Relaxed point defects in MoTiCu4Te4Se4Cs2 (C2)

Each is one defect in a periodic cell, named by the atoms that it adds and removes. Nearby atoms may have rearranged, and its site needn't be the most stable one. Unless it was free, the lattice is the bulk crystal's, which may come from another functional.

One Cu vacancy (Cs8Cu15Mo4Se16Te16Ti4), relaxed in r2SCAN:
63
Lattice="8.6866 0 7.8865 2.9118 11.6021 -7.8688 0 23.2042 0" pbc="T T T"
Te 4.374 13.152 -6.532
Se 4.274 18.8 -6.453
Se 4.269 30.399 -6.456
Te 4.388 24.687 -6.382
Cs 1.467 18.522 -3.946
Cs 1.44 25.051 -3.862
Te 1.43 21.744 -1.577
Te 4.331 7.308 -1.481
Te 1.446 10.154 -1.529
Te 7.252 15.97 -1.497
Te 4.307 18.888 -1.464
Te 7.243 27.568 -1.545
Se 1.453 4.474 -1.355
Se 4.437 13.013 -1.388
Se 4.449 24.597 -1.421
Se 7.229 10.225 -1.317
Se 1.432 16.009 -1.329
Se 7.225 21.814 -1.329
Cu 2.912 23.216 -0.081
Cu 8.728 29.022 -0.052
Ti 0 5.775 0
Cu 2.868 5.842 0.022
Mo 5.802 5.819 -0.004
Cu 0 8.667 0
Cu 5.811 8.747 0.006
Mo 0 11.607 0
Cu 2.926 11.622 -0.044
Ti 5.799 11.612 0.016
Cu 0 14.537 0
Cu 5.804 14.49 0.029
Ti 0 17.405 0
Mo 5.796 17.421 0.021
Cu 8.731 17.444 -0.005
Cu 0 20.28 0
Cu 5.787 20.349 0.011
Mo 0 23.194 0
Ti 5.8 23.215 0.002
Cu 5.794 26.092 -0.011
Cu 8.687 11.614 0.098
Cu 2.87 17.419 0.07
Cu 8.673 23.224 0.062
Se 4.373 10.212 1.346
Se 4.37 21.827 1.334
Se 10.167 27.611 1.347
Se 7.15 12.995 1.439
Se 10.146 16.076 1.373
Se 7.161 24.615 1.406
Te 4.346 4.368 1.515
Te 7.291 7.286 1.482
Te 7.268 18.91 1.499
Te 10.152 21.756 1.546
Te 10.169 10.142 1.594
Te 4.356 15.966 1.562
Cs 4.343 1.137 3.943
Cs 4.343 7.604 3.943
Cs 4.343 12.717 3.943
Cs 10.158 13.449 3.88
Cs 4.343 19.245 3.943
Cs 10.131 6.92 3.964
Te 7.211 13.085 6.399
Te 7.224 1.55 6.549
Se 7.324 7.198 6.47
Se 7.329 18.797 6.474
